Relaxed structures from a DFT study of Ga on Al's site at the threading screw (c-type) dislocation in AlN (P63mc)

They can include metastable forms and reference structures, such as a clean host or a free molecule. Learned potentials proposed many of the starting structures, and made any amorphous part.

The defect in the dipole's cell (Al335GaN336, charge +1, net moment 1 μB), relaxed in r2SCAN:
672
Lattice="17.0646 -18.8737 2.4891 20.2065 18.8737 -2.4891 0 0 9.9566" pbc="T T T"
N 26.643 11.688 -1.415
N 17.369 11.681 -1.32
N 15.811 14.359 -1.3
N 20.455 11.695 -1.199
N 23.55 11.699 -1.233
N 18.896 14.41 -1.087
Al 14.228 9.883 -1.017
N 22 14.407 -1.043
Al 26.67 9.888 -0.872
Al 15.801 7.218 -0.822
Al 17.35 9.882 -0.761
Al 15.787 12.546 -0.818
N 20.433 17.11 -0.786
Al 25.108 7.204 -0.747
Al 20.452 9.888 -0.65
Al 23.558 9.894 -0.689
Al 25.118 12.583 -0.672
Al 17.348 4.501 -0.557
Al 18.9 7.188 -0.646
Al 22.005 7.193 -0.621
Al 18.897 12.584 -0.614
Al 22.006 12.587 -0.569
Al 20.451 4.497 -0.468
Al 23.561 4.5 -0.524
Al 17.329 15.274 -0.494
Al 20.449 15.278 -0.38
Al 18.903 1.807 -0.234
Al 22.008 1.808 -0.228
N 34.322 1.797 -0.233
N 4.908 4.509 -0.104
Al 1.79 0.886 0.096
Al 4.891 0.886 0.094
Al 35.937 0.88 0.148
N 7.977 4.616 0.098
Al 14.122 -0.924 0.199
N 31 1.723 0.15
N 9.332 2.075 0.173
N 32.806 4.486 0.225
Al 26.52 -0.925 0.287
Al 7.936 0.93 0.251
Al 32.738 0.891 0.289
N 9.598 7.209 0.404
Al 15.771 -3.58 0.494
Al 25.07 -3.6 0.521
Al 29.5 -1.44 0.483
Al 6.45 3.598 0.483
N 11.157 9.898 0.55
N 11.068 -4.498 0.602
N 11.158 4.503 0.589
N 29.746 -4.497 0.699
Al 11.063 1.5 0.673
N 29.69 4.515 0.676
Al 12.669 -3.526 0.826
Al 7.978 6.35 0.81
N 12.709 7.203 0.762
Al 26.597 -6.352 0.901
Al 31.279 3.554 0.919
Al 9.446 3.771 0.883
N 28.184 7.201 0.882
N 14.258 9.899 0.884
Al 28.042 -3.754 0.977
N 12.875 1.959 1.039
N 26.631 9.884 1.028
N 7.977 -4.481 1.058
N 31.351 -1.87 1.125
N 26.599 4.521 1.118
N 14.283 4.551 1.097
N 15.817 7.208 1.079
N 25.073 7.203 1.149
N 17.362 9.895 1.137
N 15.809 12.594 1.077
Al 11.133 -6.281 1.182
N 9.56 -1.733 1.224
Al 11.117 6.301 1.169
N 23.537 9.903 1.211
N 25.089 12.6 1.23
Al 9.574 -8.984 1.322
Al 29.729 -6.306 1.279
N 4.897 -4.471 1.35
N 28.136 1.838 1.287
N 17.348 4.47 1.343
Al 29.777 6.302 1.285
N 18.902 7.18 1.254
N 21.992 7.187 1.28
Al 12.672 8.993 1.322
N 20.449 9.896 1.25
N 18.905 12.607 1.285
N 21.996 12.606 1.331
N 20.444 4.471 1.433
N 23.538 4.48 1.377
N 17.355 15.313 1.399
Al 9.565 -3.614 1.513
N 6.424 -1.771 1.53
Al 28.221 8.994 1.469
Al 14.224 11.681 1.484
N 20.449 15.306 1.518
Al 8.017 -6.295 1.554
Al 31.282 -3.653 1.625
N 15.774 1.745 1.578
N 25.079 1.778 1.556
Al 12.704 3.678 1.559
Al 28.185 3.702 1.601
Al 14.236 6.339 1.577
Al 26.649 6.327 1.642
Al 15.788 9 1.625
N 3.34 -1.766 1.674
N 34.358 -1.742 1.653
N 18.887 1.765 1.668
N 21.996 1.768 1.675
Al 25.101 8.996 1.72
Al 26.652 11.659 1.668
Al 29.65 0.98 1.845
Al 17.335 6.292 1.814
Al 18.896 8.983 1.802
Al 22 8.99 1.836
Al 17.347 11.676 1.755
Al 23.554 11.689 1.846
Al 15.794 14.355 1.756
Al 6.467 -3.605 1.918
Al 15.774 3.603 1.914
Al 20.445 6.29 1.912
Al 23.55 6.299 1.86
Al 20.449 11.684 1.877
N 17.31 -0.932 1.99
N 20.436 -0.925 1.98
N 23.548 -0.926 2.015
N 1.786 0.926 1.997
N 4.894 0.933 1.999
N 35.934 0.932 2.042
Al 25.101 3.616 1.956
Al 18.894 14.377 1.99
Al 22.003 14.38 2.034
Al 3.355 -3.597 2.08
N 14.1 -0.978 2.119
N 7.941 0.944 2.116
Al 18.885 3.597 2.073
Al 21.995 3.6 2.086
Al 7.88 -0.883 2.225
N 26.624 -0.921 2.156
N 29.537 -0.808 2.154
Al 10.67 -0.714 2.205
Al 14.14 0.944 2.187
Al 26.587 0.918 2.224
N 32.742 0.984 2.199
N 18.857 -14.378 2.338
N 18.879 -3.612 2.259
N 21.998 -3.61 2.278
Al 4.889 -0.908 2.34
Al 32.758 -0.917 2.296
Al 17.321 0.908 2.335
Al 20.445 17.069 2.287
N 15.727 -14.383 2.435
N 20.434 -6.294 2.441
N 15.757 -3.619 2.39
N 25.117 -3.611 2.424
Al 1.792 -0.907 2.383
Al 35.943 -0.907 2.386
Al 20.437 0.909 2.366
Al 23.544 0.916 2.356
N 10.973 1.003 2.436
N 6.468 3.624 2.389
N 17.308 -11.691 2.52
N 20.422 -11.679 2.488
N 18.873 -8.99 2.522
N 17.321 -6.301 2.493
N 23.553 -6.295 2.539
N 23.522 -11.642 2.608
N 15.763 -9.005 2.636
N 21.983 -8.975 2.556
N 14.19 -11.685 2.699
N 25.106 -8.984 2.74
N 14.21 -6.338 2.693
N 12.64 -3.68 2.731
Al 15.746 -1.769 2.728
Al 18.876 -1.782 2.663
Al 21.989 -1.78 2.68
Al 3.347 1.784 2.679
N 9.55 3.699 2.743
N 8.023 6.329 2.709
N 26.665 -6.292 2.803
Al 25.094 -1.774 2.79
Al 6.43 1.788 2.777
Al 34.399 1.775 2.805
N 31.294 3.708 2.805
Al 17.308 -15.295 2.884
Al 20.415 -15.293 2.86
N 12.642 -8.991 2.89
Al 20.435 -4.477 2.913
N 28.211 -3.591 2.856
Al 18.872 -12.597 3.038
N 11.075 -11.677 3.002
Al 17.332 -4.479 2.967
Al 23.543 -4.477 2.999
Al 9.49 1.853 3.047
Al 4.904 4.487 2.971
Al 14.197 -15.299 3.062
Al 15.768 -12.598 3.142
Al 21.968 -12.585 3.083
Al 17.332 -9.899 3.148
Al 20.427 -9.886 3.11
Al 18.883 -7.184 3.072
Al 21.98 -7.174 3.1
N 11.085 -6.299 3.083
Al 28.26 -1.734 3.102
N 11.158 6.278 3.07
Al 23.516 -9.866 3.226
N 9.534 -8.985 3.221
Al 15.791 -7.205 3.195
N 29.782 -6.264 3.18
Al 14.245 -4.537 3.177
Al 7.974 4.524 3.229
N 29.741 6.316 3.186
N 12.711 8.972 3.222
Al 14.228 -9.892 3.329
Al 25.079 -7.185 3.283
Al 26.621 -4.48 3.297
Al 12.728 -1.956 3.316
Al 32.897 4.55 3.275
Al 12.664 -12.588 3.389
N 9.423 -3.721 3.383
Al 31.431 1.987 3.389
N 28.192 8.999 3.369
N 14.273 11.664 3.382
Al 26.634 -9.876 3.479
Al 12.681 -7.198 3.48
N 7.956 -6.325 3.454
N 31.332 -3.516 3.53
N 12.672 3.524 3.456
N 28.098 3.763 3.459
N 14.251 6.271 3.471
N 26.609 6.341 3.541
Al 9.564 7.192 3.475
N 15.813 8.972 3.524
Al 11.124 -9.888 3.627
Al 28.189 -7.184 3.593
N 25.081 9.002 3.62
Al 11.124 9.883 3.629
N 26.635 11.677 3.569
N 15.862 14.344 3.641
Al 11.102 -4.508 3.668
N 29.677 1.346 3.67
Al 11.074 4.495 3.686
N 17.352 6.265 3.713
N 18.911 8.97 3.702
N 21.999 8.985 3.737
N 17.38 11.665 3.65
N 23.548 11.703 3.746
Al 9.568 -7.202 3.84
Al 29.727 -4.489 3.779
N 6.426 -3.573 3.828
N 10.964 -1.372 3.8
N 15.791 3.561 3.805
Al 29.772 4.536 3.767
N 20.449 6.27 3.812
N 23.537 6.282 3.762
N 20.46 11.69 3.778
N 25.08 3.587 3.863
Al 12.663 7.185 3.852
N 18.917 14.393 3.891
N 22.009 14.407 3.936
N 3.336 -3.569 3.98
N 18.892 3.57 3.971
N 21.99 3.572 3.985
Al 28.217 7.214 3.953
Al 14.229 9.869 3.965
N 7.9 -0.865 4.072
N 14.133 0.865 4.101
N 26.577 0.919 4.069
Al 26.661 9.885 4.111
Al 15.808 12.536 4.15
Al 7.967 -4.589 4.174
Al 9.286 -2.051 4.207
N 4.875 -0.875 4.239
N 32.796 -0.855 4.202
N 17.318 0.875 4.227
Al 28.014 2.046 4.166
Al 14.201 4.483 4.151
Al 26.614 4.598 4.239
Al 15.779 7.182 4.156
Al 25.089 7.226 4.235
Al 17.347 9.867 4.215
N 20.462 17.107 4.189
N 1.787 -0.877 4.282
N 35.952 -0.872 4.28
N 20.44 0.879 4.264
N 23.543 0.882 4.256
Al 12.467 1.764 4.258
Al 18.889 7.181 4.33
Al 20.449 9.884 4.328
Al 23.551 9.901 4.291
Al 25.117 12.587 4.307
Al 4.9 -4.498 4.428
Al 17.318 4.488 4.419
Al 21.995 7.194 4.358
Al 18.904 12.572 4.364
Al 22.008 12.587 4.41
Al 31.326 -1.91 4.517
Al 20.438 4.494 4.51
Al 23.543 4.506 4.456
Al 17.36 15.254 4.481
N 15.814 -1.824 4.623
N 18.907 -1.81 4.562
N 22.029 -1.807 4.58
N 3.374 1.81 4.58
Al 15.715 1.8 4.598
Al 20.462 15.275 4.597
Al 6.43 -1.805 4.667
N 25.169 -1.823 4.688
Al 34.389 -1.805 4.691
N 6.512 1.81 4.678
Al 18.871 1.804 4.737
Al 25.093 1.824 4.685
N 34.453 1.824 4.699
N 17.305 -15.261 4.784
N 20.42 -15.261 4.76
N 20.456 -4.495 4.814
Al 3.344 -1.805 4.758
Al 21.991 1.807 4.755
N 18.874 -12.578 4.938
N 17.341 -4.506 4.866
N 23.588 -4.494 4.904
N 9.694 1.857 4.904
N 4.934 4.499 4.873
N 14.188 -15.254 4.955
N 15.758 -12.575 5.042
N 21.985 -12.568 4.984
N 17.33 -9.896 5.048
N 20.438 -9.881 5.011
N 18.89 -7.193 4.973
N 22.004 -7.183 5.001
N 23.547 -9.87 5.125
N 15.792 -7.226 5.094
N 14.272 -4.612 5.073
N 12.917 -2.072 5.149
N 28.624 -1.759 5.067
Al 17.357 -0.884 5.061
Al 20.457 -0.884 5.055
Al 23.579 -0.875 5.088
Al 1.82 0.887 5.076
Al 4.932 0.883 5.083
Al 36.002 0.886 5.123
N 8.055 4.515 5.119
Al 17.307 -17.09 5.188
N 14.211 -9.876 5.228
N 25.124 -7.19 5.179
N 26.726 -4.486 5.184
Al 14.313 -0.928 5.225
Ga 26.801 -0.871 5.179
Al 8.124 0.924 5.181
N 31.588 2.088 5.195
N 32.901 4.611 5.176
N 12.653 -12.533 5.28
Al 18.898 -3.578 5.337
Al 32.967 0.939 5.337
Al 18.871 -14.394 5.415
N 26.671 -9.886 5.377
N 12.652 -7.201 5.382
Al 22.006 -3.577 5.353
N 9.61 7.191 5.372
Al 15.771 -14.391 5.514
N 11.093 -9.879 5.527
N 28.243 -7.2 5.49
Al 20.44 -6.275 5.518
Al 15.799 -3.595 5.455
Al 25.118 -3.58 5.526
Al 6.475 3.58 5.477
N 11.157 9.875 5.527
Al 17.332 -11.695 5.597
Al 20.425 -11.686 5.566
Al 18.885 -8.985 5.599
Al 21.979 -8.974 5.636
Al 17.345 -6.285 5.567
Al 23.544 -6.277 5.62
N 11.09 -4.497 5.567
Al 29.884 1.434 5.58
N 11.179 4.498 5.58
Al 23.513 -11.668 5.694
Al 15.798 -9 5.715
N 9.539 -7.193 5.74
N 29.853 -4.524 5.668
Al 11.186 -1.497 5.651
N 29.759 4.516 5.67
N 12.706 7.185 5.749
Al 14.237 -11.669 5.774
Al 25.084 -8.984 5.816
Al 14.272 -6.345 5.786
Al 9.578 3.527 5.805
Al 8.016 6.292 5.78
Al 26.651 -6.289 5.868
Al 12.804 -3.768 5.859
Al 28.258 -3.562 5.884
N 28.191 7.213 5.854
N 14.262 9.874 5.864
Al 12.682 -8.988 5.968
N 9.374 -1.955 6.019
N 28.087 1.946 6
Al 31.443 3.746 5.979
N 14.271 4.482 6.033
N 26.644 9.905 6.01
N 15.847 12.531 6.049
Al 11.129 -11.666 6.088
Al 11.132 -6.295 6.147
N 7.965 -4.545 6.078
N 26.621 4.551 6.139
N 15.813 7.182 6.052
N 25.081 7.213 6.134
N 17.371 9.869 6.114
N 12.687 1.735 6.198
Al 11.114 6.279 6.159
N 18.906 7.173 6.231
N 20.455 9.891 6.229
N 23.543 9.908 6.191
N 25.102 12.612 6.206
Al 9.575 -8.983 6.298
Al 29.746 -6.31 6.273
N 4.899 -4.465 6.328
N 17.35 4.472 6.321
Al 29.782 6.315 6.255
N 21.998 7.184 6.259
Al 12.674 8.977 6.301
N 18.916 12.593 6.266
N 22.004 12.607 6.31
N 31.441 -1.867 6.357
N 20.453 4.469 6.411
N 23.552 4.472 6.356
Al 28.229 9.004 6.447
N 17.372 15.289 6.387
Al 9.544 -3.674 6.539
N 15.823 1.772 6.502
Al 12.682 3.615 6.489
Al 14.231 6.293 6.531
Al 14.237 11.656 6.452
N 20.462 15.304 6.496
Al 8.012 -6.334 6.556
Al 31.348 -3.722 6.636
N 34.452 -1.779 6.59
N 6.474 -1.742 6.563
N 25.149 1.744 6.585
N 18.906 1.768 6.639
Al 28.205 3.66 6.559
Al 26.661 6.344 6.633
Al 15.79 8.979 6.599
Al 26.677 11.693 6.646
N 3.362 -1.762 6.66
N 22.017 1.766 6.656
Al 25.11 9.009 6.701
Al 17.366 11.644 6.736
Al 17.339 6.289 6.792
Al 23.559 6.296 6.837
Al 18.904 8.973 6.781
Al 22.008 8.989 6.815
Al 23.566 11.695 6.824
Al 15.847 14.268 6.758
Al 6.474 -3.599 6.898
Al 29.997 -0.926 6.931
Al 15.781 3.606 6.891
Al 25.123 3.605 6.933
Al 20.451 6.287 6.89
Al 20.46 11.68 6.856
N 17.354 -0.931 6.967
N 20.46 -0.925 6.956
N 23.584 -0.932 6.983
N 1.815 0.927 6.977
N 4.938 0.934 6.978
N 35.983 0.929 7.027
Al 18.893 3.598 7.047
Al 18.913 14.368 6.968
Al 22.017 14.382 7.013
N 17.326 -17.06 7.087
Al 3.363 -3.595 7.063
N 26.788 -0.993 7.149
N 14.308 -0.942 7.09
N 8.148 0.98 7.102
Al 22.006 3.598 7.066
N 18.893 -3.612 7.238
Al 8.109 -0.942 7.17
Al 11.576 0.719 7.18
Al 14.367 0.885 7.199
Al 26.785 0.941 7.178
N 32.943 0.914 7.198
N 18.877 -14.376 7.316
N 22.008 -3.613 7.253
Al 4.929 -0.905 7.323
Al 32.963 -0.916 7.286
N 30.016 0.798 7.254
Al 17.359 0.909 7.308
Al 20.456 0.909 7.342
Al 23.576 0.91 7.327
Al 20.463 17.068 7.27
N 15.764 -14.365 7.413
N 20.441 -6.298 7.419
N 15.78 -3.621 7.362
N 25.125 -3.625 7.419
N 11.277 -0.997 7.412
Al 1.814 -0.906 7.363
Al 35.988 -0.911 7.367
N 6.49 3.62 7.373
N 17.322 -11.684 7.498
N 20.434 -11.683 7.467
N 18.88 -8.991 7.5
N 21.99 -8.987 7.535
N 17.331 -6.302 7.469
N 23.555 -6.304 7.519
N 23.545 -11.678 7.591
N 15.775 -8.992 7.616
Al 18.901 -1.782 7.644
N 14.22 -11.645 7.675
N 25.104 -9.007 7.713
N 14.227 -6.324 7.686
N 12.698 -3.695 7.719
Al 15.818 -1.786 7.749
Al 22.005 -1.782 7.653
Al 25.112 -1.774 7.744
Al 3.374 1.784 7.655
Al 6.502 1.77 7.713
N 9.607 3.681 7.71
N 8.035 6.337 7.672
Al 20.434 -15.295 7.838
N 26.657 -6.354 7.757
N 28.222 -3.741 7.758
Al 34.447 1.78 7.82
Al 17.331 -15.291 7.864
N 12.648 -8.977 7.868
Al 17.345 -4.484 7.942
Al 20.442 -4.48 7.891
N 31.312 3.59 7.86
Al 14.235 -15.274 8.021
Al 18.882 -12.596 8.017
N 11.092 -11.655 7.991
N 11.09 -6.273 8.048
Al 23.539 -4.485 7.983
Al 12.758 -1.849 8.023
Al 4.915 4.479 7.952
Al 15.783 -12.584 8.119
Al 21.979 -12.596 8.064
Al 17.338 -9.894 8.128
Al 20.431 -9.891 8.089
Al 18.889 -7.186 8.051
Al 21.982 -7.184 8.078
Al 31.292 1.716 8.097
N 11.162 6.299 8.061
Al 23.523 -9.892 8.202
N 9.54 -8.964 8.2
Al 15.802 -7.198 8.183
N 29.78 -6.318 8.173
Al 26.614 -4.564 8.231
Al 14.274 -4.52 8.205
Al 8.002 4.536 8.158
N 29.737 6.272 8.154
N 12.712 8.984 8.201
Al 14.24 -9.869 8.312
Al 25.072 -7.214 8.254
Al 28.057 -2.012 8.288
Al 9.519 1.958 8.296
Al 32.896 4.484 8.293
N 28.196 8.984 8.347
Al 12.706 -12.528 8.378
N 9.575 -3.519 8.437
N 12.824 3.723 8.359
N 14.291 6.327 8.432
N 14.261 11.679 8.353
Al 26.632 -9.897 8.454
Al 12.684 -7.185 8.454
N 7.997 -6.266 8.451
N 31.427 -3.77 8.497
N 28.182 3.533 8.475
N 26.642 6.292 8.529
Al 9.565 7.193 8.458
N 15.82 8.996 8.5
Al 11.127 -9.871 8.609
Al 28.181 -7.213 8.575
Al 11.145 4.508 8.646
N 25.093 8.991 8.598
Al 11.12 9.877 8.607
Al 11.174 -4.491 8.665
N 29.824 -1.442 8.659
Al 29.791 4.488 8.741
N 17.363 6.277 8.694
N 23.548 6.275 8.736
N 18.913 8.977 8.682
N 22.003 8.985 8.715
Al 9.585 -7.181 8.831
Al 29.737 -4.539 8.755
N 6.457 -3.557 8.789
N 11.283 1.375 8.777
N 15.821 3.575 8.801
N 25.094 3.567 8.827
N 20.457 6.273 8.79
Al 12.679 7.2 8.818
N 18.91 3.572 8.947
Al 28.229 7.197 8.941
N 3.355 -3.567 8.961
N 14.346 0.867 9.046
N 22.003 3.572 8.964
Al 8.048 -4.481 9.132
N 8.115 -0.862 9.085
N 26.702 0.851 9.114
Al 14.281 4.59 9.149
Al 31.484 -2.047 9.184
Al 9.781 -1.762 9.243
N 4.928 -0.873 9.216
N 32.909 -0.908 9.156
N 17.37 0.876 9.207
N 20.457 0.879 9.241
N 23.558 0.873 9.222
Al 12.961 2.053 9.183
Al 26.657 4.522 9.189
N 1.805 -0.878 9.262
N 35.969 -0.881 9.269
Al 4.93 -4.486 9.404
Al 28.192 1.889 9.387
N 18.87 -1.81 9.545
Al 6.533 -1.797 9.583
N 21.977 -1.813 9.552
N 25.039 -1.826 9.637
N 3.34 1.812 9.554
N 6.434 1.827 9.609
Al 15.818 1.807 9.638
Al 25.127 1.81 9.614
N 20.432 -15.261 9.738
Al 3.377 -1.802 9.729
N 15.733 -1.81 9.65
Al 34.425 -1.822 9.707
N 17.316 -15.261 9.764
N 17.311 -4.5 9.846
N 20.432 -4.498 9.792
N 14.202 -15.264 9.926
N 18.874 -12.577 9.917
N 23.542 -4.512 9.881
N 12.551 -1.856 9.88
N 15.757 -12.575 10.02
N 21.986 -12.576 9.964
N 17.319 -9.889 10.028
N 20.431 -9.884 9.99
N 18.875 -7.192 9.952
N 21.987 -7.191 9.978
Al 20.424 -0.884 10.035
N 23.536 -9.883 10.1
N 15.764 -7.201 10.081
N 26.603 -4.628 10.13
N 14.191 -4.516 10.096
N 27.85 -2.123 10.095
Al 17.314 -0.881 10.051
Al 23.504 -0.878 10.068
Al 17.33 -17.089 10.171
N 14.201 -9.884 10.212
N 25.087 -7.233 10.154
N 12.647 -12.58 10.279
Al 18.876 -3.579 10.316
Al 21.978 -3.58 10.333
Al 18.878 -14.393 10.393
N 26.664 -9.891 10.356
N 12.636 -7.197 10.352
Al 15.773 -14.391 10.488
Al 20.425 -11.689 10.544
N 11.089 -9.891 10.508
N 28.218 -7.212 10.478
Al 20.428 -6.277 10.497
Al 17.328 -11.692 10.576
Al 18.878 -8.984 10.578
Al 21.972 -8.979 10.612
Al 17.33 -6.28 10.55
Al 23.525 -6.289 10.595
Al 23.515 -11.675 10.665
Al 15.783 -8.99 10.695
N 9.541 -7.19 10.727
Al 14.23 -11.684 10.759
Al 25.069 -9.005 10.795
Al 14.229 -6.294 10.758
Al 12.675 -8.985 10.947
Al 11.122 -11.686 11.062
N 17.28 -17.067 12.072
